Relaxed structures from a DFT study of an O vacancy near the interface of amorphous SiO2 on amorphous InGaZnO4 (model 2)

They can include metastable forms and reference structures, such as a clean host or a free molecule. Learned potentials proposed many of the starting structures, and made any amorphous part.

A reaction's end (FGa20HIn20O149Si35Zn20), relaxed in HSE06:
246
Lattice="11 0 0 0 11 0 0 0 26.7144" pbc="T T T"
In 8.335 5.649 0.03
O 6.944 1.363 0.091
In 0.012 9.045 0.108
O 3.547 9.086 0.108
Zn 8.998 1.131 0.201
O 7.228 3.852 0.484
Zn 10.697 3.498 0.628
O 6.731 6.84 0.731
Zn 5.877 0.066 0.926
O 6.837 9.414 0.913
O 9.748 10.553 0.993
Ga 2.554 10.549 1.108
Zn 2.709 7.599 1.236
O 9.811 7.87 1.385
O 9.478 2.383 1.738
Zn 2.322 2.591 1.739
O 3.995 6.279 1.711
O 4.24 0.026 1.805
O 1.49 9.185 1.811
O 0.962 4.084 2.035
O 9.043 5.318 2.038
O 1.636 0.87 2.156
Zn 10.74 6.515 2.33
In 8.524 9.235 2.288
Zn 10.55 0.763 2.435
In 7.89 3.423 2.582
In 5.756 6.666 2.598
O 1.519 6.845 2.942
O 3.515 3.37 2.962
In 2.878 5.29 3.212
O 6.597 2.027 3.391
O 7.482 7.642 3.458
Ga 4.56 10.283 3.492
O 8.926 10.829 3.543
O 6.761 5.075 3.641
Ga 1.638 8.598 3.642
O 3.533 8.778 3.737
Ga 8.505 5.976 3.795
O 6.356 10.201 3.78
In 0.092 3.644 3.857
Zn 4.797 2.421 4.021
O 0.153 1.661 4.221
Zn 1.906 0.835 4.271
Ga 7.355 0.677 4.428
O 9.145 4.053 4.368
O 4.454 6.288 4.424
O 10.094 6.674 4.394
O 3.855 0.644 4.514
O 0.916 10.021 4.614
Zn 10.083 0.123 5.148
O 1.552 4.673 5.09
Zn 6.882 8.689 5.127
Ga 5.739 5.161 5.332
Ga 3.716 7.739 5.467
O 1.784 7.8 5.547
O 4.559 3.685 5.582
O 8.613 1.353 5.65
O 5.027 9.031 5.982
Ga 2.773 3.651 6.147
In 0.247 6.369 6.117
O 6.632 6.736 6.143
O 8.308 9.574 6.108
O 6.162 0.98 6.263
O 2.341 1.846 6.275
In 9.005 3.257 6.389
O 7.041 4.235 6.411
In 4.307 0.084 6.533
Ga 1.091 9.508 6.466
O -0.001 0.003 6.916
O 3.946 6.707 7.041
O 9.54 5.327 7.083
Zn 7.852 0.397 7.292
Zn 6.157 2.703 7.292
Ga 7.73 5.805 7.329
O 2.691 9.906 7.272
Ga 0.879 1.525 7.41
O 10.856 3.043 7.376
O 10.864 8.351 7.443
Zn 5.545 7.758 7.507
Ga 9.041 8.847 7.586
O 2.811 4.149 7.902
O 8.046 2.291 8.133
O 1.039 6.116 8.171
O 8.203 7.405 8.348
Ga 2.945 5.985 8.374
O 4.395 0.639 8.604
Zn 10.916 4.55 8.606
O 8.363 10.13 8.789
Zn 3.314 2.541 8.892
O 5.395 3.091 9.019
O 1.63 1.496 9.09
O 7.168 5.275 9.072
O 5.407 8.764 9.066
Ga 0.635 7.841 9.234
In 3.529 9.725 9.184
O 2.543 7.758 9.545
Ga 8.595 2.718 9.813
O 4.151 5.787 9.815
Ga 8.678 6.21 9.832
Ga 5.634 4.678 9.929
O 0.485 9.596 10.047
Zn 9.814 10.587 10.03
O 9.478 4.411 10.13
O 9.943 1.524 10.194
O 10.288 7.11 10.235
In 7.011 8.987 10.309
In 5.271 1.373 10.416
Ga 0.673 2.005 10.547
O 3.695 2.663 10.867
O 1.03 3.802 10.907
O 7.348 2.183 11.099
Ga 3.665 7.088 11.146
O 3.455 10.58 11.065
O 7.838 7.157 11.192
O 6.083 10.666 11.296
O 8.7 9.755 11.527
Ga 2.727 3.909 11.701
O 5.91 4.777 11.757
In 1.538 10.118 11.757
Zn 10.564 4.686 11.924
O 5.259 7.885 11.886
O 0.906 1.11 12.125
O 2.978 5.684 12.251
In 9.612 7.967 12.264
O 2.667 8.269 12.272
In 7.625 0.431 12.422
Zn 6.91 3.414 12.679
O 10.734 6.329 12.833
In 6.643 6.449 12.793
In 4.356 9.656 12.753
Zn 1.419 7.069 13.183
O 0.275 9.068 13.308
O 6.206 1.829 13.474
O 2.585 3.44 13.473
O 10.317 3.471 13.624
O 8.052 4.742 13.576
O 2.416 10.47 13.811
O 8.942 0.674 13.875
In 0.934 2.128 13.905
O 8.116 7.597 13.85
O 5.545 10.486 14.182
In 3.438 5.116 14.283
O 5.232 6.269 14.44
Si 1.108 9.853 14.498
Si 9.157 4.101 14.601
Si 5.605 0.999 14.738
O 0.141 0.069 15.005
O 2.127 6.525 15.058
O 4.167 1.604 15.176
Si 9.504 10.956 15.168
Si 8.125 8.101 15.387
O 8.974 9.46 15.38
O 8.31 3.014 15.457
O 1.639 2.455 15.745
O 3.963 8.235 15.724
O 9.847 5.019 15.766
Si 5.256 7.265 15.756
O 6.557 8.182 15.821
O 1.388 8.916 15.774
O 6.584 1.14 16.035
Si 3.172 2.435 16.115
Si 2.446 7.749 16.091
O 3.841 4.025 16.172
O 9.162 0.759 16.515
Si 7.967 1.837 16.501
O 8.785 7.195 16.528
O 5.084 6.237 16.992
Si 9.4 5.829 17.102
Si 4.659 4.75 17.436
O 3.245 1.927 17.629
O 2.378 7.398 17.645
O 5.95 3.892 17.763
O 7.948 2.388 18.016
O 8.287 5.025 17.952
O 10.575 6.202 18.143
O 0.801 0.795 18.42
Si 7.391 3.812 18.501
O 3.715 4.803 18.713
Si 2.153 1.678 18.779
Si 2.166 7.696 19.24
O 1.577 3.082 19.324
O 10.035 9.814 19.309
O 2.455 9.262 19.53
Si 10.884 0.181 19.613
Si 0.109 6.599 19.642
O 3.073 0.843 19.823
O 7.268 3.854 20.101
O 3.343 6.967 20.079
Si 3.807 5.446 20.205
O 9.831 1.196 20.328
O 0.355 5.169 20.427
O 10.005 7.501 20.461
Si 2.491 10.52 20.548
Si 9.457 9.012 20.639
Si 1.387 3.939 20.675
O 5.298 5.432 20.76
O 0.952 10.884 20.814
O 7.853 8.995 20.972
O 2.812 4.574 21.123
Si 6.473 4.505 21.349
Si 9.39 0.633 21.796
O 0.983 2.865 21.803
O 7.778 0.502 21.918
O 9.88 10.043 21.871
O 3.267 10.318 21.915
O 5.802 3.335 22.232
O 7.434 5.457 22.192
F 1.305 7.649 22.192
Si 7.33 9.948 22.216
O 5.739 9.793 22.288
O 10.013 1.578 22.942
H 1.095 7.098 22.921
Si 4.471 10.541 22.939
O 4.887 1.076 23.212
Si 0.462 2.267 23.191
O 9.68 4.962 23.387
O 8.887 7.359 23.38
Si 5.276 2.597 23.546
Si 8.311 5.842 23.482
O 7.903 9.674 23.718
O 1.353 1.195 24.033
O 3.913 3.275 24.156
O 0.534 3.487 24.243
O 0.969 6.027 24.287
O 3.988 9.906 24.337
Si 8.918 8.611 24.405
Si 10.81 4.883 24.507
O 6.42 2.747 24.699
O 3.242 7.353 24.804
O 7.562 5.565 24.853
O 10.347 9.108 24.883
Si 2.106 6.372 25.417
Si 4.043 8.664 25.355
O 5.613 8.286 25.472
Si 1.188 1.267 25.657
Si 3.455 3.483 25.686
O 8.194 8.101 25.796
O 2.795 4.944 25.879
O 10.244 4.912 26.039
O 10.769 1.834 26.18
O 2.354 2.367 26.252
Si 6.343 2.822 26.32
O 1.532 10.82 26.276
O 4.751 3.128 26.63
O 1.348 7.124 26.616
Si 6.777 8.191 26.553

A reaction's end (FGa20HIn20O149Si35Zn20), relaxed in HSE06:
246
Lattice="11 0 0 0 11 0 0 0 26.7144" pbc="T T T"
O 6.935 1.412 0.074
In 8.335 5.68 0.051
In 10.996 9.036 0.096
O 3.522 9.051 0.114
Zn 8.998 1.147 0.199
O 7.214 3.897 0.539
Zn 10.694 3.513 0.629
O 6.733 6.87 0.755
Zn 5.867 0.109 0.899
O 6.795 9.44 0.9
O 9.732 10.555 0.979
Ga 2.55 10.519 1.12
Zn 2.675 7.555 1.213
O 9.781 7.866 1.369
O 9.481 2.386 1.745
Zn 2.329 2.572 1.739
O 3.981 6.257 1.711
O 4.239 0.016 1.795
O 1.473 9.164 1.815
O 0.974 4.068 2.032
O 9.058 5.326 2.056
O 1.636 0.852 2.163
Zn 10.723 6.54 2.344
In 8.494 9.241 2.267
Zn 10.548 0.751 2.43
In 7.896 3.427 2.599
In 5.741 6.659 2.601
O 1.509 6.83 2.943
O 3.508 3.347 2.981
In 2.867 5.27 3.207
O 6.602 2.019 3.391
O 7.472 7.643 3.456
Ga 4.569 10.271 3.478
O 8.93 10.819 3.535
O 6.764 5.074 3.643
Ga 1.647 8.585 3.64
O 3.543 8.766 3.732
In 0.09 3.627 3.844
Ga 8.5 5.986 3.801
O 6.363 10.193 3.778
Zn 4.803 2.404 4.025
O 0.154 1.648 4.225
Zn 1.911 0.824 4.266
Ga 7.362 0.669 4.425
O 9.154 4.053 4.376
O 4.45 6.269 4.424
O 10.082 6.693 4.411
O 3.863 0.626 4.509
O 0.927 10.007 4.616
Zn 10.089 0.104 5.142
O 1.55 4.659 5.089
Zn 6.89 8.684 5.124
Ga 5.743 5.149 5.329
Ga 3.725 7.725 5.465
O 1.795 7.785 5.545
O 8.622 1.342 5.646
O 4.568 3.669 5.59
O 5.037 9.014 5.984
Ga 2.776 3.636 6.139
In 0.255 6.355 6.112
O 6.64 6.724 6.135
O 8.316 9.569 6.108
O 6.169 0.964 6.255
O 2.349 1.83 6.267
In 9.018 3.242 6.388
O 7.052 4.222 6.402
In 4.317 0.063 6.525
Ga 1.103 9.495 6.463
O 0.004 10.986 6.914
O 3.958 6.694 7.042
O 9.555 5.31 7.086
Zn 7.86 0.385 7.286
Zn 6.161 2.691 7.275
Ga 7.743 5.792 7.312
O 2.701 9.891 7.273
Ga 0.887 1.507 7.4
O 10.865 3.025 7.381
O 10.88 8.34 7.445
Zn 5.56 7.741 7.505
Ga 9.058 8.839 7.579
O 2.813 4.129 7.895
O 8.047 2.278 8.127
O 1.054 6.105 8.169
O 8.224 7.391 8.331
Ga 2.955 5.963 8.367
O 4.414 0.614 8.6
Zn 10.934 4.534 8.606
O 8.375 10.116 8.789
Zn 3.329 2.517 8.877
O 5.399 3.069 9.005
O 1.646 1.47 9.077
O 7.173 5.269 9.054
O 5.426 8.739 9.07
Ga 0.652 7.826 9.229
In 3.551 9.705 9.18
O 2.558 7.751 9.556
Ga 8.594 2.704 9.807
O 4.151 5.765 9.811
Ga 8.693 6.196 9.809
Ga 5.64 4.66 9.9
Zn 9.826 10.581 10.032
O 9.478 4.398 10.124
O 0.487 9.572 10.06
O 9.95 1.516 10.17
O 10.309 7.083 10.228
In 7.037 8.99 10.298
In 5.277 1.348 10.416
Ga 0.679 1.994 10.52
O 3.698 2.638 10.856
O 1.034 3.791 10.884
O 7.351 2.155 11.095
Ga 3.681 7.075 11.144
O 3.485 10.552 11.069
O 7.864 7.159 11.164
O 6.1 10.646 11.308
O 8.72 9.753 11.532
Ga 2.732 3.894 11.678
O 5.922 4.756 11.72
In 1.563 10.108 11.749
Zn 10.566 4.676 11.911
O 5.274 7.855 11.898
O 0.896 1.091 12.094
O 2.984 5.668 12.242
In 9.653 7.96 12.236
O 2.684 8.256 12.29
In 7.632 0.417 12.442
Zn 6.894 3.392 12.657
In 6.698 6.417 12.744
O 10.764 6.314 12.826
In 4.376 9.623 12.774
Zn 1.442 7.049 13.191
O 0.292 9.054 13.322
O 6.189 1.828 13.483
O 2.588 3.416 13.451
O 8.073 4.723 13.511
O 10.318 3.447 13.605
O 8.182 7.581 13.826
O 2.404 10.513 13.788
O 8.969 0.701 13.873
In 0.936 2.105 13.867
O 5.555 10.488 14.192
In 3.47 5.08 14.25
O 5.342 6.117 14.389
Si 1.119 9.865 14.491
Si 9.139 4.063 14.562
Si 5.592 1 14.749
O 0.137 0.044 15.042
O 2.201 6.513 15.087
O 4.15 1.593 15.206
Si 9.498 10.987 15.185
O 8.244 3.001 15.401
Si 8.207 8.084 15.361
O 4.119 8.208 15.39
O 8.936 9.504 15.377
Si 5.348 7.172 15.647
O 1.597 2.408 15.721
O 1.516 8.932 15.745
O 9.796 4.956 15.76
O 6.65 8.059 15.824
Si 2.641 7.812 15.963
O 6.56 1.139 16.055
Si 3.123 2.418 16.114
O 3.749 4.02 16.163
O 9.146 0.809 16.525
Si 7.932 1.869 16.503
O 8.969 7.233 16.486
O 5.064 6.198 16.905
Si 9.293 5.773 17.066
Si 4.523 4.775 17.43
O 2.914 7.653 17.538
O 3.166 1.952 17.645
O 7.98 5.116 17.751
O 5.726 3.839 17.87
O 7.875 2.488 17.997
O 10.369 5.92 18.252
O 0.833 0.683 18.41
Si 7.226 3.883 18.47
O 3.523 4.978 18.653
Si 2.035 1.751 18.768
Si 2.711 8.209 19.027
F 1.151 8.47 18.998
O 1.345 3.132 19.23
O 9.927 9.72 19.309
O 3.353 9.619 19.462
Si 10.976 10.95 19.59
Si 10.768 6.176 19.803
H 1.158 6.511 19.836
O 2.946 1.179 19.98
O 7.169 4.045 20.07
O 3.247 7.133 20.09
Si 3.568 5.548 20.175
O 10.071 1.057 20.376
O 9.88 7.352 20.507
Si 2.722 10.688 20.531
O 10.794 4.749 20.615
Si 9.411 8.898 20.645
O 1.135 10.445 20.624
Si 1.141 3.831 20.675
O 5.031 5.391 20.807
O 2.451 4.743 21.008
O 7.816 8.932 21.003
Si 6.322 4.58 21.35
O 7.863 0.449 21.82
Si 9.485 0.508 21.788
O 1.074 2.672 21.791
O 9.94 9.906 21.858
O 3.314 10.581 21.994
O 5.776 3.329 22.217
O 7.241 5.546 22.235
Si 7.33 9.944 22.207
O 5.737 9.833 22.297
O 10.059 1.44 22.966
Si 4.528 10.61 23.025
Si 0.476 2.194 23.199
O 5.041 1.089 23.392
O 9.533 4.96 23.405
O 8.81 7.38 23.383
Si 8.192 5.879 23.506
Si 5.314 2.656 23.593
O 7.911 9.725 23.713
O 1.399 1.195 24.079
O 3.918 3.295 24.165
O 0.434 3.473 24.161
O 0.886 5.99 24.28
Si 8.898 8.633 24.404
O 3.991 9.904 24.362
Si 10.722 4.87 24.47
O 6.458 2.899 24.724
O 3.173 7.367 24.766
O 7.476 5.645 24.902
O 10.337 9.11 24.869
Si 2.027 6.374 25.364
Si 4.008 8.638 25.355
O 5.575 8.241 25.472
Si 1.203 1.269 25.693
Si 3.446 3.516 25.692
O 8.169 8.159 25.8
O 2.763 4.967 25.856
O 10.182 4.872 26.02
O 10.782 1.841 26.194
O 2.36 2.385 26.271
Si 6.343 2.889 26.344
O 1.533 10.816 26.298
O 4.743 3.171 26.639
O 1.304 7.128 26.592
Si 6.747 8.204 26.551
